Relaxed structures from a DFT study of Ta at the coincidence interface of Mo(110) with N-terminated wurtzite AlN(000-1)

They can include metastable forms and reference structures, such as a clean host or a free molecule. Learned potentials proposed many of the starting structures, and made any amorphous part.

A periodic cell (Al40Mo71N40Ta), relaxed in r2SCAN with the first 32 atoms held:
152
Lattice="-2.7286 7.7175 0 -10.9142 0 0 -1.0442 -0.6612 23.7837" pbc="T T T"
N -10.884 4.419 20.343
N -5.427 4.419 20.343
N -8.123 -0.19 20.369
N -2.667 -0.19 20.369
N -10.875 1.337 20.422
N -5.418 1.337 20.422
N -8.164 2.907 20.392
N -2.707 2.907 20.392
N -13.583 5.993 20.377
N -8.126 5.993 20.377
Al -9.059 1.349 21.027
Al -3.602 1.349 21.027
Al -11.819 2.879 21.017
Al -6.362 2.879 21.017
Al -9.093 4.477 21.002
Al -3.636 4.477 21.002
Al -11.752 5.965 21.004
Al -6.295 5.965 21.004
Al -11.789 -0.212 21.061
Al -6.333 -0.212 21.061
Mo -10.664 1.088 23.52
Mo -5.207 1.088 23.52
Mo -7.94 1.014 23.633
Mo -2.483 1.014 23.633
Mo -8.805 3.602 23.628
Mo -3.348 3.602 23.628
Mo -9.786 6.134 23.608
Mo -4.329 6.134 23.608
Mo -11.526 3.683 23.651
Mo -6.069 3.683 23.651
Mo -12.526 6.201 23.652
Mo -7.07 6.201 23.652
Mo -10.527 0.437 2.017
Mo -7.809 0.432 1.993
Mo -5.072 0.437 2.014
Mo -2.354 0.432 1.996
Mo -11.419 2.991 2.005
Mo -8.708 2.987 2.014
Mo -5.96 2.993 2.006
Mo -3.252 2.987 2.014
Mo -12.35 5.566 2.028
Mo -9.607 5.581 2.036
Mo -6.894 5.566 2.027
Mo -4.149 5.583 2.034
Mo -9.61 1.709 4.234
Mo -6.888 1.714 4.249
Mo -4.154 1.712 4.238
Mo -1.429 1.714 4.246
Mo -7.796 4.285 4.242
Mo -2.339 4.286 4.239
Mo -11.438 6.86 4.249
Mo -8.711 6.865 4.239
Mo -5.982 6.863 4.246
Mo -3.256 6.865 4.238
Mo -10.519 4.281 4.251
Mo -5.067 4.284 4.25
Mo -11.435 2.999 6.45
Mo -10.524 0.434 6.48
Mo -7.793 0.43 6.475
Mo -5.071 0.429 6.484
Mo -2.341 0.425 6.473
Mo -8.701 3 6.483
Mo -5.984 3.002 6.452
Mo -3.252 2.993 6.466
Mo -12.338 5.579 6.45
Mo -9.616 5.573 6.476
Mo -6.89 5.572 6.465
Mo -4.164 5.575 6.477
Mo -9.636 1.72 8.688
Mo -6.918 1.707 8.726
Mo -4.189 1.716 8.692
Mo -1.455 1.689 8.725
Mo -10.5 4.299 8.693
Mo -7.791 4.282 8.685
Mo -5.08 4.301 8.691
Ta -2.336 4.281 8.694
Mo -8.684 6.849 8.706
Mo -11.41 6.878 8.728
Mo -5.96 6.873 8.726
Mo -3.236 6.868 8.704
Mo -10.585 0.407 10.893
Mo -5.135 0.385 10.882
Mo -7.744 0.472 10.868
Mo -2.291 0.462 10.874
Mo -11.528 2.995 10.917
Mo -8.842 2.985 10.903
Mo -6.082 3.002 10.909
Mo -3.409 2.961 10.918
Mo -9.549 5.497 10.898
Mo -4.098 5.502 10.906
Mo -12.187 5.623 10.898
Mo -6.741 5.601 10.888
N -6.368 -0.172 12.827
N -0.912 -0.174 12.825
N -9.032 1.344 12.763
N -3.571 1.344 12.767
N -9.081 4.413 12.88
N -3.624 4.412 12.878
N -11.773 2.902 13.033
N -6.317 2.899 13.032
N -11.831 5.957 13.027
N -6.376 5.954 13.017
Al -8.169 -0.212 13.507
Al -2.714 -0.216 13.508
Al -10.868 1.361 13.494
Al -5.409 1.361 13.492
Al -8.11 2.893 13.534
Al -2.651 2.894 13.536
Al -10.875 4.435 13.533
Al -5.42 4.432 13.531
Al -13.63 5.972 13.491
Al -8.173 5.973 13.489
N -8.141 -0.178 15.39
N -2.685 -0.179 15.39
N -10.852 1.334 15.384
N -5.393 1.335 15.384
N -8.152 2.889 15.409
N -2.695 2.889 15.411
N -10.863 4.437 15.431
N -5.406 4.438 15.429
N -13.626 5.984 15.388
N -8.168 5.984 15.387
Al -6.336 -0.191 15.997
Al -0.88 -0.192 15.998
Al -9.065 1.349 16.017
Al -3.608 1.349 16.017
Al -11.786 2.885 15.991
Al -6.329 2.884 15.989
Al -9.067 4.441 16.011
Al -3.611 4.441 16.011
Al -11.803 5.984 15.977
Al -6.346 5.983 15.978
N -11.798 -0.188 17.883
N -6.341 -0.188 17.882
N -9.079 1.352 17.902
N -3.621 1.352 17.902
N -11.806 2.877 17.887
N -6.349 2.877 17.886
N -9.066 4.443 17.893
N -3.609 4.443 17.894
N -11.802 5.989 17.87
N -6.345 5.988 17.87
Al -8.143 -0.193 18.486
Al -2.687 -0.193 18.486
Al -10.882 1.343 18.511
Al -5.425 1.343 18.51
Al -8.156 2.899 18.497
Al -2.699 2.899 18.498
Al -10.886 4.434 18.463
Al -5.429 4.433 18.463
Al -13.601 5.99 18.488
Al -8.144 5.99 18.488

A slab (Al40Mo72N40Ta, net moment 1.4 μB), relaxed in r2SCAN with the first 32 atoms held:
153
Lattice="-2.7286 7.7175 0 -10.9142 0 0 0 0 34.56" pbc="T T F"
N -8.164 2.907 13.831
N -2.707 2.907 13.831
N -10.884 4.419 13.782
N -5.427 4.419 13.782
N -8.126 5.993 13.817
N -2.669 5.993 13.817
N -10.852 7.528 13.809
N -5.396 7.528 13.809
N -10.875 1.337 13.861
N -5.418 1.337 13.861
Al -9.093 4.477 14.441
Al -3.636 4.477 14.441
Al -11.752 5.965 14.443
Al -6.295 5.965 14.443
Al -9.059 1.349 14.467
Al -3.602 1.349 14.467
Al -11.819 2.879 14.457
Al -6.362 2.879 14.457
Al -9.062 7.506 14.5
Al -3.604 7.506 14.5
Mo -10.664 1.088 16.959
Mo -5.207 1.088 16.959
Mo -9.786 6.134 17.048
Mo -4.329 6.134 17.048
Mo -7.94 1.014 17.072
Mo -2.483 1.014 17.072
Mo -8.805 3.602 17.067
Mo -3.348 3.602 17.067
Mo -11.526 3.683 17.09
Mo -6.069 3.683 17.09
Mo -12.526 6.201 17.091
Mo -7.07 6.201 17.091
Ta -9.988 5.998 5.333
N -9.156 4.583 6.293
N -11.641 5.998 6.296
N -9.155 7.423 6.288
N -9.111 1.425 6.478
N -11.834 2.885 6.486
N -6.374 2.888 6.474
N -6.317 5.964 6.482
N -3.578 7.516 6.508
N -3.645 1.296 6.594
N -3.591 4.42 6.591
Al -10.9 1.362 6.866
Al -5.485 1.391 6.889
Al -8.14 2.89 6.863
Al -5.469 4.415 6.891
Al -2.692 6.021 6.9
Al -5.355 7.443 6.901
Al -2.65 2.849 6.958
Al -8.267 0.002 7.078
Al -10.968 4.282 7.097
Al -7.97 5.997 7.071
N -5.436 1.307 8.829
N -8.167 2.951 8.847
N -2.631 5.959 8.838
N -10.872 1.36 8.9
N -2.713 2.877 8.898
N -5.389 4.433 8.884
N -10.868 4.451 8.933
N -8.162 5.988 8.909
N -10.87 7.536 8.914
N -5.413 7.533 8.886
Al -3.627 1.331 9.424
Al -9.091 1.405 9.414
Al -11.816 2.859 9.432
Al -6.344 2.895 9.354
Al -3.601 4.437 9.419
Al -6.305 5.98 9.407
Al -3.593 7.529 9.362
Al -9.061 4.444 9.479
Al -11.793 5.992 9.478
Al -9.067 7.53 9.473
N -6.351 2.876 11.32
N -3.609 4.449 11.343
N -6.343 5.982 11.333
N -3.607 7.517 11.32
N -3.631 1.35 11.354
N -9.072 1.364 11.351
N -11.815 2.885 11.358
N -9.073 4.449 11.37
N -11.797 5.992 11.364
N -9.069 7.529 11.361
Al -10.882 1.338 11.894
Al -5.425 1.352 11.918
Al -8.149 2.901 11.907
Al -2.709 2.899 11.903
Al -10.889 4.429 11.896
Al -5.427 4.427 11.866
Al -8.136 5.991 11.911
Al -2.695 5.991 11.905
Al -10.874 7.541 11.909
Al -5.407 7.524 11.883
Mo -9.752 2.328 19.232
Mo -7.005 2.326 19.227
Mo -4.295 2.329 19.232
Mo -1.548 2.326 19.227
Mo -7.94 4.907 19.247
Mo -2.483 4.907 19.247
Mo -11.583 7.488 19.215
Mo -8.84 7.492 19.232
Mo -6.125 7.488 19.215
Mo -3.383 7.492 19.232
Mo -10.651 4.918 19.255
Mo -5.194 4.918 19.255
Mo -10.659 1.049 21.461
Mo -5.201 1.049 21.461
Mo -7.931 1.052 21.462
Mo -2.474 1.052 21.461
Mo -11.569 3.624 21.467
Mo -8.837 3.618 21.465
Mo -6.112 3.624 21.467
Mo -3.38 3.618 21.465
Mo -12.481 6.197 21.468
Mo -9.754 6.201 21.463
Mo -7.024 6.197 21.468
Mo -4.297 6.201 21.463
Mo -9.749 2.339 23.698
Mo -7.021 2.336 23.695
Mo -4.292 2.339 23.698
Mo -1.564 2.336 23.695
Mo -10.66 4.907 23.699
Mo -7.932 4.913 23.697
Mo -5.202 4.907 23.699
Mo -2.475 4.913 23.697
Mo -11.569 7.483 23.697
Mo -8.842 7.483 23.697
Mo -6.112 7.483 23.697
Mo -3.385 7.483 23.697
Mo -10.66 1.051 25.939
Mo -7.931 1.051 25.94
Mo -5.203 1.051 25.939
Mo -2.474 1.051 25.94
Mo -11.57 3.625 25.939
Mo -8.84 3.622 25.939
Mo -6.113 3.625 25.939
Mo -3.383 3.622 25.939
Mo -12.48 6.196 25.938
Mo -9.75 6.197 25.939
Mo -7.022 6.196 25.938
Mo -4.293 6.197 25.939
Mo -9.751 2.34 28.064
Mo -7.021 2.338 28.064
Mo -4.294 2.34 28.064
Mo -1.564 2.338 28.064
Mo -10.659 4.909 28.063
Mo -7.931 4.911 28.064
Mo -5.202 4.909 28.063
Mo -2.474 4.911 28.064
Mo -11.57 7.483 28.063
Mo -8.84 7.481 28.063
Mo -6.113 7.483 28.063
Mo -3.383 7.481 28.063

A slab (Al40Mo71N40Ta, net moment 6.3 μB), relaxed in r2SCAN with the first 32 atoms held:
152
Lattice="-2.7286 7.7175 0 -10.9142 0 0 0 0 34.56" pbc="T T F"
N -8.164 2.907 13.831
N -2.707 2.907 13.831
N -10.884 4.419 13.782
N -5.427 4.419 13.782
N -8.126 5.993 13.817
N -2.669 5.993 13.817
N -10.852 7.528 13.809
N -5.396 7.528 13.809
N -10.875 1.337 13.861
N -5.418 1.337 13.861
Al -9.093 4.477 14.441
Al -3.636 4.477 14.441
Al -11.752 5.965 14.443
Al -6.295 5.965 14.443
Al -9.059 1.349 14.467
Al -3.602 1.349 14.467
Al -11.819 2.879 14.457
Al -6.362 2.879 14.457
Al -9.062 7.506 14.5
Al -3.604 7.506 14.5
Mo -10.664 1.088 16.959
Mo -5.207 1.088 16.959
Mo -9.786 6.134 17.048
Mo -4.329 6.134 17.048
Mo -7.94 1.014 17.072
Mo -2.483 1.014 17.072
Mo -8.805 3.602 17.067
Mo -3.348 3.602 17.067
Mo -11.526 3.683 17.09
Mo -6.069 3.683 17.09
Mo -12.526 6.201 17.091
Mo -7.07 6.201 17.091
N -11.808 2.897 6.503
N -6.351 2.896 6.503
N -9.079 7.529 6.5
N -3.622 7.529 6.499
N -9.083 1.354 6.619
N -3.626 1.354 6.619
N -9.078 4.442 6.627
N -3.62 4.442 6.627
N -11.804 5.981 6.627
N -6.347 5.981 6.627
Al -10.947 1.353 6.898
Al -5.489 1.353 6.898
Al -8.089 2.897 6.955
Al -2.631 2.897 6.955
Al -10.915 4.377 6.963
Al -5.458 4.377 6.963
Al -8.185 6.047 6.955
Al -2.728 6.047 6.955
Al -10.816 7.528 6.954
Al -5.359 7.528 6.953
N -10.86 1.353 8.888
N -5.403 1.353 8.888
N -8.159 2.894 8.901
N -2.701 2.894 8.901
N -10.865 4.452 8.907
N -5.407 4.452 8.907
N -8.134 5.968 8.897
N -2.677 5.968 8.897
N -10.886 7.531 8.899
N -5.429 7.531 8.899
Al -9.081 1.353 9.442
Al -3.624 1.353 9.442
Al -11.793 2.887 9.399
Al -6.336 2.887 9.399
Al -9.064 4.439 9.443
Al -3.607 4.439 9.443
Al -11.794 5.987 9.441
Al -6.337 5.987 9.441
Al -9.06 7.531 9.393
Al -3.603 7.532 9.393
N -11.809 2.884 11.345
N -6.352 2.884 11.345
N -9.069 7.527 11.333
N -3.612 7.527 11.333
N -9.077 1.354 11.368
N -3.62 1.354 11.369
N -9.072 4.445 11.358
N -3.615 4.445 11.358
N -11.799 5.987 11.354
N -6.342 5.987 11.354
Al -10.883 1.344 11.902
Al -5.426 1.344 11.902
Al -8.156 2.901 11.903
Al -2.699 2.901 11.903
Al -10.887 4.431 11.88
Al -5.429 4.431 11.88
Al -8.147 5.993 11.896
Al -2.69 5.992 11.896
Al -10.867 7.529 11.895
Al -5.41 7.529 11.895
Mo -9.751 2.328 19.229
Mo -7.006 2.326 19.227
Mo -4.295 2.329 19.23
Mo -1.546 2.327 19.224
Mo -7.939 4.908 19.247
Mo -2.484 4.907 19.244
Mo -11.583 7.487 19.214
Mo -8.84 7.492 19.231
Mo -6.125 7.49 19.214
Mo -3.383 7.492 19.231
Mo -10.65 4.918 19.252
Mo -5.195 4.919 19.252
Mo -5.201 1.049 21.462
Mo -10.658 1.05 21.46
Mo -7.93 1.053 21.461
Mo -2.476 1.05 21.46
Mo -11.569 3.622 21.463
Mo -8.839 3.619 21.466
Mo -6.11 3.623 21.468
Mo -3.379 3.62 21.461
Mo -12.478 6.199 21.466
Mo -9.754 6.201 21.464
Mo -7.024 6.197 21.468
Mo -4.296 6.201 21.462
Mo -9.747 2.34 23.698
Mo -7.023 2.337 23.694
Mo -4.293 2.336 23.701
Mo -1.563 2.339 23.694
Mo -10.657 4.911 23.702
Mo -7.929 4.913 23.696
Mo -5.203 4.907 23.699
Mo -2.474 4.911 23.696
Mo -11.57 7.485 23.695
Mo -8.842 7.484 23.692
Mo -6.111 7.483 23.695
Mo -3.385 7.484 23.692
Mo -7.922 1.046 25.949
Mo -10.662 1.054 25.929
Mo -5.2 1.058 25.928
Mo -2.471 1.051 25.936
Mo -11.572 3.622 25.932
Mo -8.841 3.62 25.935
Mo -6.11 3.629 25.935
Mo -3.38 3.627 25.932
Mo -12.481 6.197 25.933
Mo -9.752 6.191 25.929
Mo -7.03 6.202 25.947
Mo -4.291 6.195 25.93
Mo -9.767 2.342 28.063
Mo -4.3 2.334 28.067
Mo -1.558 2.346 28.06
Mo -7.025 2.362 28.069
Mo -10.652 4.916 28.067
Mo -7.927 4.888 28.069
Mo -5.185 4.908 28.063
Mo -2.479 4.904 28.061
Mo -11.597 7.484 28.067
Mo -6.085 7.482 28.067
Mo -3.383 7.481 28.053
Ta -8.84 7.483 28.168

A slab (Al40Mo71N40Ta, net moment 1.4 μB), relaxed in r2SCAN with the first 32 atoms held:
152
Lattice="-2.7286 7.7175 0 -10.9142 0 0 0 0 34.56" pbc="T T F"
N -8.164 2.907 13.831
N -2.707 2.907 13.831
N -10.884 4.419 13.782
N -5.427 4.419 13.782
N -8.126 5.993 13.817
N -2.669 5.993 13.817
N -10.852 7.528 13.809
N -5.396 7.528 13.809
N -10.875 1.337 13.861
N -5.418 1.337 13.861
Al -9.093 4.477 14.441
Al -3.636 4.477 14.441
Al -11.752 5.965 14.443
Al -6.295 5.965 14.443
Al -9.059 1.349 14.467
Al -3.602 1.349 14.467
Al -11.819 2.879 14.457
Al -6.362 2.879 14.457
Al -9.062 7.506 14.5
Al -3.604 7.506 14.5
Mo -10.664 1.088 16.959
Mo -5.207 1.088 16.959
Mo -9.786 6.134 17.048
Mo -4.329 6.134 17.048
Mo -7.94 1.014 17.072
Mo -2.483 1.014 17.072
Mo -8.805 3.602 17.067
Mo -3.348 3.602 17.067
Mo -11.526 3.683 17.09
Mo -6.069 3.683 17.09
Mo -12.526 6.201 17.091
Mo -7.07 6.201 17.091
Ta -7.256 7.542 5.332
N -3.697 1.249 6.289
N -6.426 6.126 6.292
N -8.911 7.542 6.291
N -9.035 1.34 6.507
N -6.383 2.968 6.482
N -9.106 4.426 6.489
N -3.646 4.431 6.476
N -3.59 7.508 6.476
N -11.832 2.838 6.598
N -11.776 5.963 6.593
Al -10.813 1.267 6.899
Al -8.173 2.904 6.868
Al -2.757 2.933 6.893
Al -5.412 4.433 6.865
Al -2.74 5.959 6.886
Al -10.877 7.564 6.903
Al -10.837 4.391 6.962
Al -5.538 1.543 7.077
Al -8.239 5.827 7.091
Al -5.24 7.542 7.074
N -2.71 2.848 8.835
N -5.439 4.492 8.85
N -10.816 7.505 8.842
N -10.869 1.355 8.882
N -5.412 1.359 8.911
N -8.146 2.902 8.905
N -10.899 4.418 8.902
N -8.138 5.998 8.924
N -2.659 5.98 8.874
N -5.432 7.533 8.913
Al -3.612 4.444 9.349
Al -9.054 1.354 9.368
Al -11.813 2.867 9.422
Al -6.363 2.942 9.412
Al -9.083 4.41 9.428
Al -11.787 5.98 9.417
Al -3.574 7.522 9.409
Al -3.615 1.355 9.479
Al -6.334 5.987 9.477
Al -9.062 7.534 9.479
N -9.074 1.343 11.335
N -6.344 2.892 11.348
N -9.078 4.448 11.349
N -3.615 4.438 11.31
N -11.793 5.99 11.338
N -3.612 7.524 11.335
N -3.622 1.354 11.375
N -11.818 2.878 11.351
N -6.342 5.99 11.366
N -9.066 7.534 11.365
Al -10.875 1.34 11.898
Al -5.427 1.356 11.928
Al -8.161 2.895 11.887
Al -2.704 2.909 11.909
Al -10.89 4.431 11.879
Al -5.417 4.433 11.883
Al -8.149 5.984 11.913
Al -2.687 5.982 11.881
Al -10.877 7.53 11.904
Al -5.404 7.53 11.911
Mo -9.751 2.326 19.23
Mo -7.004 2.328 19.229
Mo -4.294 2.329 19.23
Mo -1.547 2.327 19.227
Mo -2.484 4.907 19.247
Mo -11.581 7.487 19.215
Mo -8.84 7.492 19.232
Mo -6.127 7.49 19.215
Mo -3.384 7.492 19.237
Mo -10.653 4.918 19.253
Mo -7.941 4.906 19.25
Mo -5.196 4.92 19.252
Mo -10.656 1.047 21.459
Mo -7.929 1.05 21.461
Mo -5.203 1.048 21.468
Mo -2.48 1.057 21.466
Mo -11.568 3.62 21.459
Mo -8.843 3.622 21.468
Mo -6.107 3.62 21.471
Mo -3.383 3.621 21.456
Mo -12.476 6.192 21.472
Mo -9.753 6.202 21.47
Mo -7.026 6.2 21.467
Mo -4.3 6.204 21.461
Mo -9.747 2.341 23.698
Mo -7.025 2.335 23.691
Mo -4.297 2.326 23.713
Mo -1.564 2.339 23.68
Mo -10.655 4.92 23.714
Mo -7.929 4.914 23.694
Mo -5.205 4.905 23.699
Mo -2.476 4.91 23.683
Mo -11.568 7.487 23.698
Mo -8.843 7.483 23.71
Mo -6.114 7.481 23.698
Mo -3.385 7.484 23.683
Mo -7.909 1.034 25.946
Mo -2.46 1.043 25.941
Mo -10.663 1.055 25.917
Mo -11.566 3.634 25.941
Mo -8.83 3.619 25.917
Mo -6.124 3.629 25.917
Mo -3.388 3.614 25.941
Mo -12.495 6.204 25.938
Mo -7.046 6.213 25.944
Mo -4.291 6.193 25.918
Mo -5.216 1.053 25.951
Mo -9.74 6.195 25.954
Mo -4.278 2.387 28.007
Mo -10.677 4.862 28.007
Mo -11.632 7.454 28.014
Mo -6.055 7.514 28.012
Mo -9.744 2.296 28.057
Mo -1.528 2.336 28.051
Mo -7.087 2.434 28.055
Mo -7.869 4.813 28.055
Mo -2.513 4.912 28.053
Mo -5.21 4.952 28.055
Mo -3.383 7.481 28.068

A slab (Al40Mo72N40Ta, net moment 1.4 μB), relaxed in r2SCAN with the first 32 atoms held:
153
Lattice="-2.7286 7.7175 0 -10.9142 0 0 0 0 34.56" pbc="T T F"
N -8.164 2.907 13.831
N -2.707 2.907 13.831
N -10.884 4.419 13.782
N -5.427 4.419 13.782
N -8.126 5.993 13.817
N -2.669 5.993 13.817
N -10.852 7.528 13.809
N -5.396 7.528 13.809
N -10.875 1.337 13.861
N -5.418 1.337 13.861
Al -9.093 4.477 14.441
Al -3.636 4.477 14.441
Al -11.752 5.965 14.443
Al -6.295 5.965 14.443
Al -9.059 1.349 14.467
Al -3.602 1.349 14.467
Al -11.819 2.879 14.457
Al -6.362 2.879 14.457
Al -9.062 7.506 14.5
Al -3.604 7.506 14.5
Mo -10.664 1.088 16.959
Mo -5.207 1.088 16.959
Mo -9.786 6.134 17.048
Mo -4.329 6.134 17.048
Mo -7.94 1.014 17.072
Mo -2.483 1.014 17.072
Mo -8.805 3.602 17.067
Mo -3.348 3.602 17.067
Mo -11.526 3.683 17.09
Mo -6.069 3.683 17.09
Mo -12.526 6.201 17.091
Mo -7.07 6.201 17.091
Ta -12.713 7.542 5.332
N -9.154 1.249 6.289
N -11.883 6.126 6.292
N -3.454 7.542 6.292
N -3.578 1.34 6.507
N -11.84 2.968 6.482
N -9.103 4.431 6.476
N -3.649 4.426 6.49
N -9.047 7.508 6.476
N -6.375 2.838 6.598
N -6.318 5.963 6.592
Al -5.356 1.267 6.899
Al -8.214 2.933 6.893
Al -2.715 2.904 6.868
Al -10.869 4.433 6.865
Al -8.197 5.96 6.886
Al -5.42 7.564 6.902
Al -5.38 4.391 6.962
Al -10.995 1.543 7.077
Al -2.782 5.827 7.091
Al -10.698 7.542 7.074
N -8.167 2.848 8.834
N -10.897 4.492 8.85
N -5.359 7.505 8.841
N -10.869 1.359 8.911
N -5.412 1.355 8.882
N -2.688 2.902 8.905
N -5.442 4.418 8.902
N -8.116 5.98 8.874
N -2.681 5.998 8.925
N -10.889 7.533 8.913
Al -9.069 4.444 9.349
Al -3.597 1.354 9.368
Al -11.82 2.942 9.413
Al -6.356 2.867 9.422
Al -3.626 4.41 9.428
Al -6.33 5.98 9.416
Al -9.031 7.522 9.409
Al -9.072 1.355 9.479
Al -11.791 5.987 9.477
Al -3.605 7.534 9.479
N -3.617 1.343 11.335
N -11.801 2.892 11.348
N -9.072 4.438 11.309
N -3.621 4.448 11.35
N -6.336 5.99 11.338
N -9.069 7.524 11.335
N -9.079 1.354 11.375
N -6.361 2.878 11.351
N -11.799 5.99 11.366
N -3.609 7.534 11.366
Al -5.418 1.34 11.898
Al -10.884 1.356 11.928
Al -8.161 2.909 11.909
Al -2.704 2.895 11.887
Al -10.874 4.433 11.883
Al -5.433 4.431 11.879
Al -8.144 5.982 11.881
Al -2.692 5.984 11.913
Al -10.861 7.53 11.911
Al -5.42 7.53 11.904
Mo -9.752 2.329 19.232
Mo -7.005 2.326 19.227
Mo -4.295 2.329 19.232
Mo -1.548 2.326 19.227
Mo -7.94 4.907 19.247
Mo -2.483 4.907 19.247
Mo -11.582 7.488 19.215
Mo -8.84 7.492 19.232
Mo -6.125 7.488 19.215
Mo -3.383 7.492 19.232
Mo -10.651 4.918 19.255
Mo -5.194 4.918 19.255
Mo -10.659 1.049 21.461
Mo -5.201 1.049 21.461
Mo -7.931 1.052 21.461
Mo -2.473 1.052 21.461
Mo -11.569 3.624 21.467
Mo -8.837 3.618 21.465
Mo -6.112 3.624 21.467
Mo -3.38 3.618 21.465
Mo -12.481 6.197 21.468
Mo -9.754 6.201 21.463
Mo -7.024 6.197 21.468
Mo -4.297 6.201 21.463
Mo -9.749 2.339 23.698
Mo -7.021 2.336 23.695
Mo -4.291 2.339 23.698
Mo -1.564 2.336 23.695
Mo -10.659 4.907 23.699
Mo -7.932 4.913 23.697
Mo -5.202 4.907 23.699
Mo -2.475 4.913 23.697
Mo -11.569 7.483 23.697
Mo -8.842 7.483 23.697
Mo -6.112 7.483 23.697
Mo -3.385 7.483 23.697
Mo -10.66 1.052 25.939
Mo -7.931 1.051 25.94
Mo -5.203 1.052 25.939
Mo -2.474 1.051 25.94
Mo -11.57 3.625 25.939
Mo -8.84 3.622 25.939
Mo -6.112 3.625 25.939
Mo -3.383 3.622 25.939
Mo -12.48 6.196 25.938
Mo -9.75 6.197 25.939
Mo -7.022 6.196 25.938
Mo -4.293 6.197 25.939
Mo -9.751 2.34 28.064
Mo -7.021 2.338 28.064
Mo -4.294 2.34 28.064
Mo -1.564 2.338 28.064
Mo -10.659 4.909 28.063
Mo -7.931 4.911 28.064
Mo -5.202 4.909 28.063
Mo -2.474 4.911 28.064
Mo -11.57 7.483 28.063
Mo -8.84 7.481 28.063
Mo -6.113 7.483 28.063
Mo -3.383 7.481 28.063
